Relaxed structures: Fe2RuB3

In Fe2RuB3, every Ru atom was replaced by Ni, Os or Ir. Each began in the structure of Fe2RuB3, and the atoms and the lattice relaxed within its symmetry.

Fe2NiB3 (R32), relaxed in PBEsol:
{"group": "R32", "cell": {"a": 4.678, "c": 7.745}, "sites": [["B", "9e", 0, 0.3249, 0.5], ["Fe", "6c", 0, 0, 0.331], ["Ni", "3a", 0, 0, 0]]}

Fe2NiB3 (R32), relaxed in HISS (doubtful: a missing or small moment may come from starting with too little spin, or none):
{"group": "R32", "cell": {"a": 4.64, "c": 7.654}, "sites": [["B", "9e", 0, 0.3189, 0.5], ["Fe", "6c", 0, 0, 0.3292], ["Ni", "3a", 0, 0, 0]]}

Fe2OsB3 (R32), relaxed in PBEsol:
{"group": "R32", "cell": {"a": 4.707, "c": 8.244}, "sites": [["B", "9e", 0, 0.3172, 0.5], ["Fe", "6c", 0, 0, 0.3332], ["Os", "3a", 0, 0, 0]]}

Fe2OsB3 (R32), relaxed in HISS:
{"group": "R32", "cell": {"a": 4.66, "c": 8.222}, "sites": [["B", "9e", 0, 0.3154, 0.5], ["Fe", "6c", 0, 0, 0.3336], ["Os", "3a", 0, 0, 0]]}

Fe2IrB3 (R32), relaxed in PBEsol:
{"group": "R32", "cell": {"a": 4.777, "c": 8.059}, "sites": [["B", "9e", 0, 0.3155, 0.5], ["Fe", "6c", 0, 0, 0.3332], ["Ir", "3a", 0, 0, 0]]}

Fe2IrB3 (R32), relaxed in HSE06:
{"group": "R32", "cell": {"a": 4.757, "c": 8.056}, "sites": [["B", "9e", 0, 0.3136, 0.5], ["Fe", "6c", 0, 0, 0.3334], ["Ir", "3a", 0, 0, 0]]}

Fe2IrB3 (R32), relaxed in HISS:
{"group": "R32", "cell": {"a": 4.724, "c": 8.048}, "sites": [["B", "9e", 0, 0.3124, 0.5], ["Fe", "6c", 0, 0, 0.3331], ["Ir", "3a", 0, 0, 0]]}

Fe2NiB3 (R32), held on the lattice of Fe2RuB3, spin-polarized, relaxed in r2SCAN:
{"group": "R32", "cell": {"a": 4.711, "c": 8.208}, "sites": [["B", "9e", 0, 0.323, 0.5], ["Fe", "6c", 0, 0, 0.33], ["Ni", "3a", 0, 0, 0]]}

Fe2NiB3 (R32), held on the lattice of Fe2RuB3, spin-polarized, relaxed in PBEsol:
{"group": "R32", "cell": {"a": 4.683, "c": 8.205}, "sites": [["B", "9e", 0, 0.3261, 0.5], ["Fe", "6c", 0, 0, 0.3327], ["Ni", "3a", 0, 0, 0]]}

Fe2NiB3 (R32), held on the lattice of Fe2RuB3, spin-polarized, relaxed in HISS (doubtful):
{"group": "R32", "cell": {"a": 4.633, "c": 8.17}, "sites": [["B", "9e", 0, 0.3161, 0.5], ["Fe", "6c", 0, 0, 0.3228], ["Ni", "3a", 0, 0, 0]]}
